Relaxed point defects in CdIn4Sb4S (R3m)

Each is one defect in a periodic cell, named by the atoms that it adds and removes. Nearby atoms may have rearranged, and its site needn't be the most stable one. Unless it was free, the lattice is the bulk crystal's, which may come from another functional.

Cd in place of one S atom (Cd8In28S6Sb28, charge -1, atomic moments summing to 0.4 μB), relaxed in r2SCAN:
70
Lattice="-9.1424 -7.9175 0 2.2856 -11.8763 0 0 -2.6392 18.4558" pbc="T T T"
Cd -4.115 -15.631 0.038
Cd -6.796 -11.951 0
Cd -2.185 -3.998 0.004
Cd -0.004 -0.456 0.015
Cd 0.025 -7.91 0.282
Cd -5.987 -17.66 0.369
S -0.059 -13.312 0.768
S -4.448 -13.126 0.797
S -6.736 -9.431 0.774
S -2.342 -9.265 0.819
S -4.344 -5.322 0.755
S 0.05 -5.187 0.811
In 1.617 -8.804 2.597
In -4.646 -13.119 3.325
In -0.092 -13.146 3.292
In -6.926 -9.056 3.277
In -4.69 -5.287 3.271
In -0.035 -5.152 3.343
In -2.36 -9.232 3.356
Sb -4.929 -18.221 3.946
Sb -6.92 -14.485 4.241
Sb -2.354 -14.503 4.227
Sb -0.015 -10.508 4.206
Sb -2.338 -6.553 4.219
Sb -0.047 -2.523 4.237
Sb -4.685 -10.477 4.264
In -4.655 -18.421 6.817
In -0.034 -10.545 7.042
In -6.888 -14.491 7.076
In -2.342 -14.493 7.065
In -4.608 -10.518 7.091
In -2.33 -6.576 7.053
In -0.04 -2.589 7.066
Sb -6.857 -19.751 8.017
Sb -4.608 -15.86 8.02
Sb -6.89 -11.855 8.042
Sb -2.312 -11.866 8.049
Sb -4.654 -7.863 7.981
Sb -0.034 -7.918 8.025
Sb -2.312 -3.933 8.021
In -4.598 -7.906 10.846
In -6.851 -19.775 10.863
In -4.603 -15.859 10.869
In -6.862 -11.858 10.88
In -2.286 -11.884 10.894
In -0.016 -7.952 10.86
In -2.281 -3.925 10.86
Sb -2.267 -17.147 11.806
Sb -4.575 -13.225 11.835
Sb 0.001 -5.308 11.791
Sb -6.869 -17.175 11.903
Sb 0.025 -13.187 11.882
Sb -2.299 -9.251 11.873
Sb -6.859 -9.234 11.879
In -2.239 -17.188 14.64
In 0.02 -5.342 14.619
In -4.549 -13.241 14.687
In 0.041 -13.209 14.748
In -6.845 -9.255 14.739
In -2.228 -9.283 14.748
In -6.848 -17.207 14.767
Sb -4.494 -18.481 15.684
Sb -6.831 -14.558 15.661
Sb -2.246 -14.566 15.651
Sb -4.539 -10.604 15.658
Sb -2.245 -6.634 15.658
Sb 0.031 -2.749 15.654
Sb 0.051 -10.616 15.863
Cd -2.257 -14.455 18.445
Cd -4.54 -10.666 18.444

Cd in place of one Sb atom (Cd8In28S7Sb27, charge -1), relaxed in r2SCAN:
70
Lattice="-9.1424 -7.9175 0 2.2856 -11.8763 0 0 -2.6392 18.4558" pbc="T T T"
Cd -6.878 -11.936 0.01
Cd -2.279 -11.899 0.006
Cd -4.591 -7.948 0.028
Cd -2.327 -3.985 0.022
S -6.866 -17.178 0.538
S -4.548 -13.24 0.725
S -0.071 -5.318 0.699
S 0.021 -13.206 0.768
S -6.865 -9.275 0.767
S -2.316 -9.285 0.79
S -4.598 -5.3 0.78
In -6.806 -16.802 2.997
In -0.033 -5.586 3.237
In -4.556 -13.548 3.252
In 0.163 -13.113 3.292
In -2.349 -9.378 3.338
In -6.883 -9.27 3.301
In -4.643 -5.298 3.321
Sb -4.727 -18.427 4.169
Sb -2.115 -14.504 4.22
Sb -4.665 -10.779 4.183
Sb 0.154 -10.397 4.169
Sb -2.418 -6.7 4.217
Sb 0.027 -2.815 4.181
Cd -6.907 -14.405 4.411
In -4.594 -18.396 7.024
In -4.602 -10.554 7.031
In 0.038 -10.463 7.031
In -2.266 -6.591 7.05
In 0.028 -2.627 7.029
In -2.278 -14.492 7.061
In -6.822 -14.371 7.083
Sb -6.846 -19.777 8.005
Sb -2.252 -11.829 7.978
Sb -4.583 -7.897 7.97
Sb -2.26 -3.948 8.014
Sb -4.567 -15.788 8.068
Sb 0.053 -7.856 8.059
Sb -6.848 -11.804 8.163
In -2.277 -11.844 10.831
In -4.586 -7.893 10.818
In -6.856 -19.759 10.854
In -4.546 -15.812 10.892
In -0.023 -7.889 10.881
In -2.267 -3.933 10.851
In -6.852 -11.814 10.973
Sb -6.852 -17.128 11.837
Sb -2.249 -17.149 11.834
Sb 0.01 -13.179 11.824
Sb -2.305 -9.223 11.835
Sb -4.542 -13.175 11.86
Sb -6.849 -9.179 11.885
Sb 0.008 -5.265 11.872
In -6.866 -17.146 14.683
In -2.272 -17.15 14.671
In -4.557 -13.191 14.706
In -0.008 -13.193 14.671
In -6.855 -9.226 14.717
In -2.316 -9.221 14.68
In -0.013 -5.284 14.708
Sb -4.555 -18.465 15.626
Sb -0.017 -10.562 15.617
Sb 0 -2.649 15.645
Sb -6.847 -14.519 15.669
Sb -2.267 -14.531 15.668
Sb -4.568 -10.565 15.688
Sb -2.292 -6.604 15.682
Cd -4.541 -18.476 18.398
Cd -0.092 -10.562 18.4
Cd 0.009 -2.7 18.431

Cd in place of one Sb atom (Cd8In28S7Sb27, charge -3), relaxed in r2SCAN:
70
Lattice="-9.1424 -7.9175 0 2.2856 -11.8763 0 0 -2.6392 18.4558" pbc="T T T"
Cd -6.844 -11.886 0.03
Cd -2.254 -11.85 0.046
Cd -9.129 -7.957 0.05
Cd 0.02 -7.904 0.049
Cd -4.605 -15.834 0.06
Cd -4.575 -7.924 0.093
Cd -2.316 -3.968 0.059
S -6.863 -17.241 0.671
S -4.503 -13.159 0.651
S -0.04 -5.244 0.668
S 0.002 -13.208 0.794
S -6.838 -9.274 0.817
S -2.263 -9.207 0.81
S -4.599 -5.291 0.811
In -4.764 -13.235 3.23
In 0.212 -5.311 3.249
In -6.906 -16.994 3.258
In -0.044 -13.205 3.355
In -6.797 -9.298 3.396
In -2.255 -9.097 3.378
In -4.66 -5.296 3.383
Cd -6.837 -14.545 4.228
Sb -2.355 -14.502 4.187
Sb -4.449 -10.589 4.214
Sb -0.001 -10.568 4.204
Sb -6.954 -6.655 4.199
Sb -2.245 -6.442 4.202
Sb -0.018 -2.648 4.206
In -6.864 -14.518 6.898
In -4.575 -18.436 7.03
In -2.314 -14.529 7.023
In -4.603 -10.56 7.046
In -0.021 -10.529 7.037
In -2.258 -6.606 7.035
In 0.028 -2.636 7.039
Sb -6.855 -19.788 8.024
Sb -2.287 -11.89 8.033
Sb -4.567 -7.915 8.024
Sb -2.28 -3.956 8.019
Sb -4.594 -15.819 8.071
Sb -6.853 -11.918 8.067
Sb 0.036 -7.91 8.071
In -6.854 -19.775 10.856
In -4.556 -15.842 10.884
In -2.293 -11.884 10.865
In -6.857 -11.837 10.877
In -4.572 -7.906 10.864
In -0.033 -7.933 10.882
In -2.28 -3.953 10.853
Sb -6.855 -17.152 11.871
Sb -2.26 -17.157 11.884
Sb -4.572 -13.201 11.87
Sb 0.017 -13.198 11.851
Sb -2.302 -9.26 11.89
Sb -6.851 -9.218 11.889
Sb 0.012 -5.288 11.852
In -6.855 -17.151 14.716
In -2.282 -17.14 14.726
In -4.559 -13.19 14.715
In 0.026 -13.187 14.696
In -6.856 -9.231 14.736
In -2.304 -9.241 14.737
In -0.012 -5.288 14.691
Sb -4.559 -18.474 15.706
Sb -6.848 -14.514 15.677
Sb -2.248 -14.5 15.691
Sb -4.572 -10.573 15.738
Sb 0.007 -10.563 15.692
Sb -2.288 -6.605 15.705
Sb 0.014 -2.67 15.693

Cd in place of one Sb atom (Cd8In28S7Sb27, charge -2, atomic moments summing to 0.5 μB), relaxed in r2SCAN:
70
Lattice="-9.1424 -7.9175 0 2.2856 -11.8763 0 0 -2.6392 18.4558" pbc="T T T"
Cd -4.565 -15.823 0.004
Cd -6.861 -11.886 0.02
Cd -2.26 -11.851 0.032
Cd -9.134 -7.95 0.018
Cd -0.026 -7.9 0.007
Cd -2.318 -3.953 0.048
Cd -4.582 -7.913 0.078
S -6.859 -17.192 0.639
S -4.518 -13.173 0.67
S -0.055 -5.26 0.673
S 0.014 -13.184 0.796
S -6.856 -9.257 0.803
S -2.29 -9.225 0.807
S -4.595 -5.275 0.808
In -6.836 -16.946 3.162
In -4.664 -13.39 3.216
In 0.116 -5.456 3.228
In 0.075 -13.14 3.343
In -6.851 -9.278 3.358
In -2.33 -9.216 3.364
In -4.632 -5.263 3.364
Sb -4.661 -18.477 4.209
Sb -2.233 -14.47 4.212
Sb -4.569 -10.68 4.207
Sb 0.055 -10.465 4.206
Sb -2.317 -6.554 4.217
Sb 0.004 -2.737 4.206
Cd -6.854 -14.49 4.334
In -6.859 -14.485 7
In 0.024 -2.643 7.047
In -4.586 -18.422 7.053
In -2.304 -14.515 7.052
In -4.612 -10.565 7.051
In -0.002 -10.5 7.055
In -2.271 -6.606 7.054
Sb -6.856 -19.791 8.022
Sb -2.279 -11.867 8.019
Sb -4.579 -7.916 8.014
Sb -2.278 -3.959 8.024
Sb -4.582 -15.81 8.089
Sb -6.856 -11.891 8.111
Sb 0.026 -7.892 8.095
In -6.857 -19.778 10.861
In -4.55 -15.84 10.902
In -2.29 -11.872 10.861
In -6.855 -11.842 10.923
In -4.578 -7.911 10.86
In -0.035 -7.927 10.908
In -2.279 -3.953 10.861
Sb 0.011 -13.198 11.846
Sb -6.853 -17.153 11.866
Sb -2.256 -17.163 11.874
Sb -4.559 -13.201 11.876
Sb -2.308 -9.254 11.89
Sb -6.853 -9.214 11.89
Sb 0.007 -5.285 11.868
In -6.857 -17.147 14.709
In -2.274 -17.143 14.712
In -4.552 -13.188 14.721
In 0.015 -13.187 14.69
In -6.851 -9.23 14.729
In -2.309 -9.233 14.734
In -0.008 -5.282 14.705
Sb -4.554 -18.472 15.672
Sb -6.844 -14.513 15.675
Sb -2.249 -14.511 15.687
Sb -4.572 -10.569 15.731
Sb 0.002 -10.562 15.668
Sb -2.285 -6.599 15.703
Sb 0.012 -2.655 15.678

Cd in place of one In atom (Cd8In27S7Sb28, charge -1), loosely relaxed in r2SCAN:
70
Lattice="-9.1424 -7.9175 0 2.2856 -11.8763 0 0 -2.6392 18.4558" pbc="T T T"
Cd -6.853 -19.764 0.017
Cd -4.602 -15.853 0.019
Cd -6.855 -11.879 0.028
Cd -2.285 -11.881 0.03
Cd -4.569 -7.923 0.028
Cd 0.017 -7.926 0.021
Cd -2.288 -3.962 0.035
S -6.853 -17.162 0.666
S -4.569 -13.201 0.783
S -0.001 -13.201 0.781
S -6.852 -9.242 0.783
S -2.281 -9.241 0.785
S -4.57 -5.289 0.781
S 0.005 -5.284 0.782
Cd -6.863 -17.149 3.198
In -4.61 -13.19 3.316
In -0.045 -13.164 3.312
In -2.268 -9.251 3.319
In -6.856 -9.206 3.316
In -4.586 -5.313 3.311
In 0.042 -5.259 3.316
Sb -6.851 -14.562 4.224
Sb -2.303 -14.541 4.227
Sb -4.57 -10.555 4.24
Sb 0.038 -10.544 4.22
Sb -6.891 -6.582 4.22
Sb -2.255 -6.599 4.226
Sb -0.013 -2.621 4.226
In -4.565 -18.478 7.038
In -6.856 -14.495 7.041
In -0.018 -10.557 7.038
In -2.302 -14.514 7.067
In -4.578 -10.551 7.078
In -2.279 -6.597 7.065
In -0.007 -2.624 7.066
Sb -6.855 -19.786 8.041
Sb -4.576 -15.848 8.041
Sb -4.563 -7.918 8.049
Sb 0.017 -7.927 8.037
Sb -2.285 -3.963 8.041
Sb -6.859 -11.876 8.053
Sb -2.283 -11.884 8.051
In -6.86 -19.787 10.881
In -4.577 -15.83 10.881
In -6.861 -11.866 10.893
In -2.292 -11.876 10.891
In -4.574 -7.912 10.889
In 0.001 -7.917 10.876
In -2.287 -3.951 10.883
Sb -6.85 -17.16 11.869
Sb -2.279 -17.155 11.863
Sb -4.569 -13.202 11.871
Sb 0.007 -13.199 11.868
Sb -6.853 -9.237 11.871
Sb -2.278 -9.242 11.863
Sb 0.004 -5.288 11.862
In -6.857 -17.153 14.718
In -2.281 -17.144 14.711
In -4.575 -13.192 14.719
In -0.001 -13.185 14.718
In -6.867 -9.229 14.72
In -2.295 -9.231 14.711
In -0.005 -5.282 14.709
Sb -4.554 -18.473 15.679
Sb -6.851 -14.523 15.688
Sb -2.278 -14.518 15.69
Sb -4.57 -10.561 15.686
Sb -0.001 -10.553 15.68
Sb -2.28 -6.605 15.692
Sb 0.002 -2.656 15.676

In in place of one S atom (Cd7In29S6Sb28, charge +1), relaxed in r2SCAN:
70
Lattice="-9.1424 -7.9175 0 2.2856 -11.8763 0 0 -2.6392 18.4558" pbc="T T T"
Cd -4.575 -8.009 0.025
Cd -6.811 -11.971 0.054
Cd -2.27 -11.745 0.05
Cd -2.218 -4.003 0.086
Cd -0.11 -7.828 0.387
S -0.044 -13.288 0.827
S -6.818 -9.405 0.831
S -4.435 -5.277 0.8
S -4.461 -13.105 0.852
S -2.368 -9.225 0.887
S 0.014 -5.196 0.868
In -7.351 -16.846 2.553
In -4.665 -13.139 3.41
In -0.069 -13.139 3.38
In -2.359 -9.245 3.444
In -6.945 -9.093 3.372
In -4.686 -5.259 3.353
In -0.033 -5.194 3.423
Sb -4.909 -18.246 3.955
Sb -6.924 -14.562 4.244
Sb 0.023 -10.483 4.22
Sb -2.346 -14.482 4.282
Sb -4.688 -10.494 4.317
Sb -2.354 -6.564 4.27
Sb -0.054 -2.568 4.313
In -4.695 -18.388 6.878
In -6.904 -14.49 7.096
In -2.334 -14.47 7.121
In -4.619 -10.501 7.15
In -0.029 -10.512 7.07
In -2.349 -6.558 7.111
In -0.043 -2.586 7.142
Sb -4.609 -15.829 8.05
Sb -4.679 -7.842 8.01
Sb -6.874 -19.741 8.06
Sb -6.891 -11.858 8.071
Sb -2.306 -11.835 8.069
Sb -0.047 -7.897 8.063
Sb -2.319 -3.923 8.079
In -6.843 -19.776 10.9
In -4.59 -15.849 10.895
In -6.847 -11.875 10.905
In -2.267 -11.88 10.908
In -4.57 -7.918 10.887
In -0.008 -7.945 10.894
In -2.286 -3.928 10.911
Sb -2.272 -17.16 11.846
Sb 0.01 -5.304 11.823
Sb -6.855 -17.17 11.918
Sb -4.55 -13.218 11.859
Sb 0.035 -13.188 11.915
Sb -2.267 -9.264 11.924
Sb -6.844 -9.243 11.89
In 0.058 -5.402 14.628
In -2.159 -17.187 14.666
In -4.514 -13.262 14.692
In -6.758 -9.296 14.727
In -6.841 -17.165 14.761
In 0.02 -13.229 14.762
In -2.213 -9.282 14.801
Sb -4.482 -18.492 15.672
Sb -2.235 -14.581 15.726
Sb -6.79 -14.549 15.726
Sb -4.499 -10.641 15.712
Sb -2.2 -6.64 15.742
Sb 0.061 -2.757 15.65
Sb 0.119 -10.648 15.935
In -6.563 -20.009 17.778
Cd -3.801 -18.043 18.345
Cd 0.006 -3.542 18.325

In in place of one S atom (Cd7In29S6Sb28, charge +3), relaxed in r2SCAN:
70
Lattice="-9.1424 -7.9175 0 2.2856 -11.8763 0 0 -2.6392 18.4558" pbc="T T T"
Cd -6.751 -11.962 0.007
Cd -2.243 -11.767 0.012
Cd -4.65 -7.947 0
Cd -2.269 -3.98 0.025
S -0.046 -13.302 0.807
S -4.43 -13.105 0.822
S -6.818 -9.406 0.822
S -2.407 -9.184 0.822
S -4.457 -5.289 0.802
S -0.025 -5.201 0.807
In 0.021 -13.246 3.338
In -0.065 -5.283 3.341
In -4.554 -5.232 3.337
In -4.507 -13.18 3.353
In -6.882 -9.309 3.354
In -2.341 -9.18 3.358
In -6.866 -17.154 3.772
Sb -6.848 -14.444 4.24
Sb -0.073 -10.6 4.233
Sb -6.797 -6.653 4.232
Sb -2.264 -14.52 4.319
Sb -4.565 -10.567 4.302
Sb -2.308 -6.589 4.33
Sb -0.002 -2.676 4.321
In -4.568 -18.473 7.118
In -6.861 -14.484 7.126
In -0.019 -10.56 7.116
In -4.574 -10.549 7.143
In -2.3 -14.515 7.165
In -2.291 -6.579 7.181
In -0.011 -2.635 7.167
Sb -6.856 -19.786 8.062
Sb -4.587 -15.844 8.068
Sb -6.85 -11.864 8.094
Sb -2.287 -11.883 8.089
Sb -4.572 -7.923 8.084
Sb 0.014 -7.925 8.055
Sb -2.289 -3.95 8.106
In -6.863 -19.78 10.901
In -4.6 -15.821 10.911
In -6.843 -11.852 10.927
In -2.279 -11.887 10.923
In -4.596 -7.913 10.917
In 0.016 -7.913 10.893
In -2.293 -3.944 10.932
Sb -2.297 -17.152 11.841
Sb -2.28 -9.237 11.814
Sb 0.014 -5.277 11.832
Sb -6.855 -17.168 11.883
Sb -4.565 -13.197 11.87
Sb 0.022 -13.194 11.886
Sb -6.872 -9.226 11.888
In -2.244 -17.137 14.647
In -2.345 -9.171 14.622
In -0.019 -5.306 14.637
In -6.875 -17.062 14.704
In -4.57 -13.19 14.689
In -0.08 -13.225 14.706
In -6.798 -9.265 14.713
Sb -0.022 -10.55 15.644
Sb -4.575 -18.47 15.672
Sb -6.859 -14.469 15.703
Sb -2.318 -14.542 15.707
Sb -4.53 -10.573 15.692
Sb -2.278 -6.589 15.695
Sb 0 -2.637 15.688
In -6.876 -19.779 17.57
Cd -3.802 -18.049 18.304
Cd -0.712 -10.133 18.302
Cd 0.009 -3.551 18.308

In in place of one S atom (Cd7In29S6Sb28, charge -1), relaxed in r2SCAN:
70
Lattice="-9.1424 -7.9175 0 2.2856 -11.8763 0 0 -2.6392 18.4558" pbc="T T T"
Cd -6.778 -11.946 0
Cd -4.283 -15.667 0.079
Cd -0.087 -0.356 0.071
Cd 0.151 -7.97 0.339
In -6.065 -17.647 0.698
S -6.706 -9.427 0.736
S -4.342 -5.381 0.737
S -0.1 -13.369 0.757
S -4.449 -13.103 0.791
S -2.274 -9.275 0.831
S 0.077 -5.246 0.817
In 1.579 -8.833 2.945
In -6.979 -9.078 3.208
In -4.715 -5.262 3.223
In -4.675 -13.106 3.298
In -0.145 -13.147 3.261
In -2.441 -9.202 3.35
In -0.097 -5.134 3.329
Sb -4.939 -18.241 3.926
Sb -2.404 -14.498 4.224
Sb -2.385 -6.532 4.232
Sb -0.097 -2.503 4.217
Sb -6.97 -14.385 4.319
Sb -4.748 -10.467 4.263
Sb -0.175 -10.545 4.304
In -4.703 -18.391 6.843
In -2.36 -14.478 7.065
In -6.921 -14.447 7.141
In -4.635 -10.494 7.093
In -0.091 -10.545 7.124
In -2.351 -6.553 7.068
In -0.054 -2.576 7.051
Sb -6.886 -19.748 8.027
Sb -4.627 -15.833 8.028
Sb -0.062 -7.902 8.049
Sb -4.678 -7.839 7.984
Sb -2.323 -3.91 8.021
Sb -2.366 -11.864 8.091
Sb -6.91 -11.813 8.081
In -6.823 -19.776 10.877
In -4.581 -15.863 10.884
In -2.279 -11.888 10.935
In -6.842 -11.843 10.922
In -4.576 -7.904 10.866
In -0.003 -7.947 10.884
In -2.249 -3.908 10.861
Sb -2.23 -17.137 11.804
Sb 0.022 -5.304 11.801
Sb -6.85 -17.174 11.91
Sb -4.562 -13.233 11.862
Sb 0.05 -13.178 11.896
Sb -2.274 -9.255 11.902
Sb -6.831 -9.223 11.916
In -2.168 -17.186 14.637
In 0.084 -5.34 14.63
In -4.509 -13.264 14.712
In -6.759 -17.241 14.774
In 0.123 -13.228 14.764
In -2.163 -9.311 14.791
In -6.795 -9.248 14.782
Sb -4.398 -18.471 15.696
Sb -6.789 -14.591 15.664
Sb -2.183 -14.566 15.651
Sb -4.486 -10.627 15.666
Sb -2.179 -6.648 15.654
Sb 0.094 -2.768 15.688
Sb 0.14 -10.642 15.9
Cd -2.249 -14.469 18.441
Cd -2.195 -6.711 18.449
Cd -4.486 -10.666 18.452

In in place of one S atom (Cd7In29S6Sb28, charge -3), loosely relaxed in r2SCAN:
70
Lattice="-9.1424 -7.9175 0 2.2856 -11.8763 0 0 -2.6392 18.4558" pbc="T T T"
Cd -6.814 -11.903 0.001
Cd -2.282 -11.834 0.008
Cd -4.584 -7.954 0.015
Cd -2.301 -3.98 0.003
Cd -4.49 -15.775 0.234
Cd -0.067 -7.843 0.221
Cd -0.032 -0.126 0.291
S -0.122 -13.311 0.791
S -4.505 -13.095 0.8
S -6.779 -9.36 0.786
S -2.368 -9.224 0.797
S -4.459 -5.339 0.782
S -0.018 -5.171 0.786
In -6.898 -17.121 2.553
In -4.655 -13.189 3.322
In -0.068 -13.134 3.31
In -2.254 -9.275 3.325
In -6.845 -9.158 3.303
In -4.603 -5.329 3.301
In 0.06 -5.26 3.312
Sb -4.709 -18.378 4.159
Sb -6.863 -14.663 4.192
Sb -2.32 -14.536 4.218
Sb 0.127 -10.487 4.182
Sb -2.26 -6.605 4.223
Sb -0.01 -2.604 4.196
Sb -4.58 -10.55 4.258
In -4.575 -18.476 6.972
In -6.855 -14.48 7.005
In -2.32 -14.533 7.049
In -0.041 -10.58 6.996
In 0.009 -2.602 7.028
In -4.572 -10.555 7.082
In -2.264 -6.606 7.059
Sb -6.858 -19.776 8.029
Sb -4.594 -15.86 8.037
Sb 0.036 -7.951 8.01
Sb -4.575 -7.91 8.019
Sb -2.266 -3.948 7.996
Sb -6.86 -11.867 8.051
Sb -2.291 -11.91 8.061
In 0.009 -7.944 10.84
In -2.261 -3.911 10.834
In -6.858 -19.784 10.87
In -4.593 -15.83 10.879
In -2.29 -11.893 10.904
In -6.857 -11.841 10.895
In -4.607 -7.9 10.851
Sb -2.249 -17.126 11.78
Sb -2.306 -9.231 11.789
Sb 0.007 -5.308 11.781
Sb -6.853 -17.17 11.899
Sb -4.579 -13.205 11.883
Sb 0.024 -13.19 11.907
Sb -6.863 -9.223 11.914
In -2.249 -17.14 14.619
In -2.309 -9.219 14.633
In 0.008 -5.289 14.618
In -4.571 -13.199 14.748
In -6.841 -17.227 14.772
In 0.057 -13.162 14.789
In -6.913 -9.21 14.795
Sb -2.262 -6.598 15.645
Sb -4.452 -18.427 15.722
Sb -6.856 -14.557 15.655
Sb -2.249 -14.523 15.664
Sb -4.574 -10.55 15.667
Sb -0.082 -10.505 15.727
Sb 0.009 -2.757 15.753
In -6.84 -19.837 18.261

In in place of one S atom (Cd7In29S6Sb28, charge -2, atomic moments summing to 0.5 μB), loosely relaxed in r2SCAN:
70
Lattice="-9.1424 -7.9175 0 2.2856 -11.8763 0 0 -2.6392 18.4558" pbc="T T T"
Cd -6.82 -11.882 0.007
Cd -2.256 -11.824 0.013
Cd -4.56 -7.985 0.005
Cd -2.257 -3.943 0.009
Cd 0.013 -7.867 0.324
Cd -0.012 -0.067 0.391
S -0.103 -13.28 0.813
S -4.477 -13.11 0.775
S -6.772 -9.347 0.792
S -2.35 -9.242 0.819
S -4.437 -5.302 0.755
S -0.005 -5.172 0.783
In -7.349 -17.378 2.544
In -4.719 -13.264 3.3
In -0.134 -13.24 3.339
In -2.39 -9.296 3.35
In -6.897 -9.151 3.314
In -4.676 -5.348 3.28
In 0.029 -5.287 3.315
Sb -4.828 -18.353 4.078
Sb -6.934 -14.796 4.095
Sb -2.395 -14.586 4.247
Sb -2.32 -6.617 4.208
Sb -0.042 -2.634 4.2
Sb -4.685 -10.615 4.263
Sb -0.105 -10.62 4.294
In -4.582 -18.455 6.91
In -6.853 -14.514 6.924
In -2.287 -6.606 7.047
In 0.007 -2.609 7.026
In -2.329 -14.533 7.082
In -4.589 -10.558 7.09
In -0.017 -10.561 7.118
Sb -6.824 -19.786 8.032
Sb -4.61 -15.864 8.033
Sb -6.87 -11.908 8.021
Sb -4.595 -7.907 8.006
Sb 0.028 -7.908 8.027
Sb -2.264 -3.949 7.992
Sb -2.299 -11.901 8.078
In -2.233 -3.9 10.826
In -6.838 -19.778 10.875
In -4.601 -15.826 10.878
In -6.86 -11.863 10.869
In -2.282 -11.883 10.919
In -4.59 -7.905 10.855
In 0.004 -7.904 10.866
Sb -2.233 -17.115 11.733
Sb -2.285 -9.229 11.833
Sb -6.861 -17.161 11.896
Sb -4.574 -13.201 11.874
Sb 0.038 -13.18 11.906
Sb -6.849 -9.242 11.891
Sb 0.014 -5.276 11.852
In -2.146 -17.076 14.555
In -4.545 -13.191 14.73
In -2.24 -9.217 14.69
In 0.037 -5.222 14.706
In -6.843 -17.179 14.762
In 0.082 -13.142 14.782
In -6.863 -9.212 14.765
Sb -4.389 -18.381 15.536
Sb -6.827 -14.526 15.671
Sb -2.217 -14.498 15.664
Sb -4.535 -10.545 15.667
Sb -2.232 -6.576 15.658
Sb -0.001 -10.526 15.823
Sb 0.038 -2.657 15.844
In -6.566 -19.718 18.319
Cd -4.163 -18.257 18.366

In in place of one Sb atom (Cd7In29S7Sb27, charge -2), relaxed in r2SCAN:
70
Lattice="-9.1424 -7.9175 0 2.2856 -11.8763 0 0 -2.6392 18.4558" pbc="T T T"
Cd -4.6 -15.827 0.043
Cd -6.851 -11.885 0.021
Cd -2.269 -11.862 0.03
Cd -9.134 -7.941 0.034
Cd 0.011 -7.905 0.032
Cd -2.303 -3.968 0.038
Cd -4.575 -7.919 0.06
S -6.86 -17.215 0.709
S -4.521 -13.169 0.704
S -0.034 -5.255 0.708
S 0.002 -13.205 0.778
S -6.843 -9.264 0.797
S -2.27 -9.217 0.793
S -4.593 -5.286 0.792
In -6.889 -17.057 3.275
In -4.678 -13.218 3.267
In -0.025 -13.2 3.321
In -2.261 -9.144 3.341
In -4.64 -5.288 3.342
In 0.119 -5.301 3.272
In -6.818 -9.281 3.352
In -6.842 -14.532 4.217
Sb -2.314 -14.511 4.205
Sb -4.487 -10.573 4.219
Sb 0.002 -10.571 4.21
Sb -6.918 -6.644 4.211
Sb -2.271 -6.501 4.213
Sb -0.012 -2.647 4.21
In -4.573 -18.443 7.046
In -6.859 -14.506 6.951
In -2.304 -14.524 7.045
In -0.014 -10.53 7.048
In 0.02 -2.635 7.049
In -4.594 -10.556 7.058
In -2.267 -6.604 7.052
Sb -6.853 -19.79 8.028
Sb -2.282 -11.884 8.036
Sb -4.567 -7.916 8.033
Sb -2.276 -3.959 8.029
Sb -4.587 -15.822 8.066
Sb -6.851 -11.902 8.068
Sb 0.032 -7.909 8.065
In -6.858 -19.78 10.864
In -4.561 -15.837 10.887
In -2.291 -11.879 10.872
In -6.859 -11.847 10.888
In -4.574 -7.909 10.874
In -0.022 -7.926 10.884
In -2.282 -3.953 10.867
Sb -6.852 -17.156 11.866
Sb -2.266 -17.158 11.875
Sb -4.569 -13.199 11.868
Sb 0.012 -13.198 11.856
Sb -2.294 -9.254 11.879
Sb -6.853 -9.223 11.881
Sb 0.009 -5.287 11.858
In -6.857 -17.15 14.711
In -2.285 -17.145 14.719
In -4.565 -13.188 14.712
In 0.014 -13.187 14.702
In -6.858 -9.228 14.727
In -2.298 -9.236 14.724
In -0.009 -5.282 14.699
Sb -4.562 -18.473 15.697
Sb -6.849 -14.516 15.676
Sb -2.261 -14.509 15.684
Sb -4.57 -10.566 15.713
Sb 0.007 -10.56 15.686
Sb -2.285 -6.604 15.693
Sb 0.01 -2.66 15.687

In in place of one Sb atom (Cd7In29S7Sb27, charge -1, atomic moments summing to 0.5 μB), relaxed in r2SCAN:
70
Lattice="-9.1424 -7.9175 0 2.2856 -11.8763 0 0 -2.6392 18.4558" pbc="T T T"
Cd -6.861 -11.886 0.007
Cd -2.27 -11.863 0.01
Cd -9.136 -7.94 0.004
Cd -4.575 -7.915 0.039
Cd -0.014 -7.904 0.001
Cd -2.307 -3.964 0.019
S -6.858 -17.188 0.684
S -4.53 -13.182 0.701
S -0.042 -5.264 0.707
S 0.008 -13.194 0.774
S -6.85 -9.254 0.783
S -2.285 -9.23 0.79
S -4.588 -5.282 0.787
In -6.844 -17.056 3.203
In -4.619 -13.308 3.233
In 0.061 -5.379 3.247
In 0.042 -13.164 3.299
In -6.852 -9.271 3.316
In -2.312 -9.212 3.324
In -4.615 -5.262 3.322
Sb -2.251 -14.481 4.224
Sb -4.568 -10.627 4.225
Sb 0.026 -10.502 4.225
Sb -6.904 -6.606 4.226
Sb -2.316 -6.562 4.227
Sb 0.001 -2.689 4.22
In -6.863 -14.493 4.297
In -6.855 -14.498 7.029
In -4.58 -18.437 7.073
In -2.299 -14.515 7.068
In -4.598 -10.559 7.073
In -0.004 -10.521 7.076
In -2.273 -6.602 7.07
In 0.015 -2.639 7.066
Sb -6.854 -19.793 8.039
Sb -2.281 -11.874 8.038
Sb -4.573 -7.916 8.034
Sb -2.279 -3.96 8.039
Sb -4.576 -15.819 8.087
Sb -6.855 -11.889 8.095
Sb 0.022 -7.903 8.085
In -6.858 -19.779 10.879
In -4.556 -15.833 10.91
In -2.287 -11.87 10.881
In -6.858 -11.849 10.917
In -4.576 -7.909 10.879
In -0.021 -7.918 10.908
In -2.282 -3.95 10.878
Sb -6.851 -17.152 11.865
Sb -2.263 -17.159 11.872
Sb -4.562 -13.195 11.872
Sb 0.011 -13.195 11.856
Sb -6.852 -9.221 11.88
Sb -2.297 -9.248 11.879
Sb 0.007 -5.28 11.867
In -6.857 -17.148 14.706
In -2.28 -17.143 14.711
In -4.562 -13.188 14.714
In 0.011 -13.185 14.698
In -6.853 -9.23 14.721
In -2.301 -9.232 14.72
In -0.006 -5.28 14.706
Sb -4.559 -18.474 15.667
Sb -6.846 -14.517 15.671
Sb -2.261 -14.511 15.674
Sb -4.569 -10.565 15.702
Sb 0.004 -10.558 15.667
Sb -2.284 -6.602 15.684
Sb 0.011 -2.651 15.671
Cd -4.572 -18.468 18.452
